Relaxed surfaces of Al2O3 (C2/m)

Miller indices refer to the conventional cell with roughly a = 11.8 Å, b = 2.9 Å, c = 5.6 Å, beta = 104.0°. A slab's termination, or an adsorbate's site, needn't be the most stable one. Unless it was free, the lattice is the bulk crystal's, which may come from another functional.

A (100) slab (8 Al and 12 O atoms), relaxed in r2SCAN:
20
Lattice="2.9096 0 0 0 5.6199 0 0 0 23.6219" pbc="T T F"
O 0 0.13 7.011
O 0 2.574 7.032
Al 1.455 1.348 7.268
Al 0 4.167 7.839
O 1.455 4.184 8.85
O 1.455 1.326 9.087
Al 0 1.36 10.056
Al 1.455 4.104 10.731
O 0 2.925 10.829
O 0 5.427 10.93
O 1.455 4.265 12.692
O 1.455 1.147 12.793
Al 0 5.589 12.891
Al 1.455 2.713 13.566
O 0 2.747 14.535
O 0 5.509 14.772
Al 1.455 5.526 15.783
Al 0 2.725 16.354
O 1.455 1.498 16.59
O 1.455 3.943 16.611

A (100) slab with F added as an adsorbate (16 Al, 1 F and 24 O atoms, net moment 1 μB), relaxed in r2SCAN with the first 26 atoms held:
41
Lattice="-5.8192 0 0 -2.9096 -5.6199 0 0 0 23.6219" pbc="T T F"
O -5.819 -5.49 5.761
O -2.91 -5.49 5.761
O -5.819 -3.046 5.782
O -2.91 -3.046 5.782
Al -7.274 -4.272 6.018
Al -4.364 -4.272 6.018
Al -5.819 -1.453 6.589
Al -2.91 -1.453 6.589
O -4.364 -1.436 7.6
O -1.455 -1.436 7.6
O -7.274 -4.294 7.837
O -4.364 -4.294 7.837
Al -5.819 -4.26 8.806
Al -2.91 -4.26 8.806
Al -4.364 -1.516 9.481
Al -1.455 -1.516 9.481
O -5.819 -2.695 9.579
O -2.91 -2.695 9.579
O -5.819 -0.192 9.68
O -2.91 -0.192 9.68
O -4.364 -1.355 11.442
O -1.455 -1.355 11.442
O -7.274 -4.472 11.543
O -4.364 -4.472 11.543
Al -5.819 -0.031 11.641
Al -2.91 -0.031 11.641
Al -7.29 -2.904 12.345
Al -4.347 -2.905 12.345
O -5.819 -2.879 13.276
O -2.909 -2.878 13.36
O -5.819 -0.115 13.492
O -2.91 -0.133 13.491
Al -4.366 -0.11 14.493
Al -1.454 -0.104 14.493
Al -5.816 -2.905 15.096
O -7.235 -4.141 15.27
O -4.404 -4.143 15.276
O -4.402 -1.676 15.306
O -1.417 -1.678 15.301
Al -2.913 -2.907 15.392
F -2.895 -2.939 17.109

A (100) slab with F added as an adsorbate (16 Al, 1 F and 24 O atoms, net moment 1 μB), relaxed in r2SCAN with the first 26 atoms held:
41
Lattice="-5.8192 0 0 -2.9096 -5.6199 0 0 0 23.6219" pbc="T T F"
O -5.819 -5.49 5.761
O -2.91 -5.49 5.761
O -5.819 -3.046 5.782
O -2.91 -3.046 5.782
Al -7.274 -4.272 6.018
Al -4.364 -4.272 6.018
Al -5.819 -1.453 6.589
Al -2.91 -1.453 6.589
O -4.364 -1.436 7.6
O -1.455 -1.436 7.6
O -7.274 -4.294 7.837
O -4.364 -4.294 7.837
Al -5.819 -4.26 8.806
Al -2.91 -4.26 8.806
Al -4.364 -1.516 9.481
Al -1.455 -1.516 9.481
O -5.819 -2.695 9.579
O -2.91 -2.695 9.579
O -5.819 -0.192 9.68
O -2.91 -0.192 9.68
O -4.364 -1.355 11.442
O -1.455 -1.355 11.442
O -7.274 -4.472 11.543
O -4.364 -4.472 11.543
Al -5.819 -0.031 11.641
Al -2.91 -0.031 11.641
Al -7.272 -2.903 12.301
Al -4.367 -2.903 12.301
O -5.819 -2.857 13.231
O -2.91 -2.842 13.23
O -5.817 -0.106 13.521
O -2.908 -0.121 13.644
Al -4.502 -0.096 14.77
Al -1.314 -0.096 14.768
Al -5.817 -2.859 15.046
Al -2.907 -2.922 15.049
O -7.189 -4.05 15.237
O -4.444 -4.05 15.236
O -4.283 -1.746 15.294
O -1.531 -1.746 15.294
F -5.817 -0.07 16.072

A (100) slab with F added as an adsorbate (16 Al, 1 F and 24 O atoms, net moment 1 μB), relaxed in HSE06+D4 with the first 26 atoms held:
41
Lattice="-5.8192 0 0 -2.9096 -5.6199 0 0 0 23.6219" pbc="T T F"
O -5.819 -5.49 5.761
O -2.91 -5.49 5.761
O -5.819 -3.046 5.782
O -2.91 -3.046 5.782
Al -7.274 -4.272 6.018
Al -4.364 -4.272 6.018
Al -5.819 -1.453 6.589
Al -2.91 -1.453 6.589
O -4.364 -1.436 7.6
O -1.455 -1.436 7.6
O -7.274 -4.294 7.837
O -4.364 -4.294 7.837
Al -5.819 -4.26 8.806
Al -2.91 -4.26 8.806
Al -4.364 -1.516 9.481
Al -1.455 -1.516 9.481
O -5.819 -2.695 9.579
O -2.91 -2.695 9.579
O -5.819 -0.192 9.68
O -2.91 -0.192 9.68
O -4.364 -1.355 11.442
O -1.455 -1.355 11.442
O -7.274 -4.472 11.543
O -4.364 -4.472 11.543
Al -5.819 -0.031 11.641
Al -2.91 -0.031 11.641
Al -7.289 -2.903 12.321
Al -4.346 -2.913 12.318
O -5.818 -2.865 13.255
O -2.908 -2.873 13.319
O -5.818 -0.112 13.495
O -2.915 -0.124 13.488
Al -4.365 -0.185 14.45
Al -1.459 -0.083 14.494
Al -5.766 -2.834 15.059
O -7.177 -4.162 15.201
O -4.415 -4.107 15.232
Al -2.925 -2.871 15.221
O -1.405 -1.672 15.273
O -4.36 -1.66 15.367
F -2.44 -3.486 16.828

A (100) slab (16 Al and 24 O atoms), relaxed in HSE06+D4 with the first 26 atoms held:
40
Lattice="-5.8192 0 0 -2.9096 -5.6199 0 0 0 23.6219" pbc="T T F"
O -5.819 -5.49 5.761
O -2.91 -5.49 5.761
O -5.819 -3.046 5.782
O -2.91 -3.046 5.782
Al -7.274 -4.272 6.018
Al -4.364 -4.272 6.018
Al -5.819 -1.453 6.589
Al -2.91 -1.453 6.589
O -4.364 -1.436 7.6
O -1.455 -1.436 7.6
O -7.274 -4.294 7.837
O -4.364 -4.294 7.837
Al -5.819 -4.26 8.806
Al -2.91 -4.26 8.806
Al -4.364 -1.516 9.481
Al -1.455 -1.516 9.481
O -5.819 -2.695 9.579
O -2.91 -2.695 9.579
O -5.819 -0.192 9.68
O -2.91 -0.192 9.68
O -4.364 -1.355 11.442
O -1.455 -1.355 11.442
O -7.274 -4.472 11.543
O -4.364 -4.472 11.543
Al -5.819 -0.031 11.641
Al -2.91 -0.031 11.641
Al -7.274 -2.907 12.305
Al -4.364 -2.907 12.305
O -5.819 -2.873 13.267
O -2.91 -2.873 13.267
O -5.819 -0.111 13.514
O -2.91 -0.111 13.514
Al -4.364 -0.094 14.518
Al -1.455 -0.094 14.518
Al -5.819 -2.895 15.08
Al -2.91 -2.895 15.08
O -7.274 -4.119 15.318
O -4.364 -4.119 15.318
O -4.364 -1.68 15.341
O -1.455 -1.68 15.341
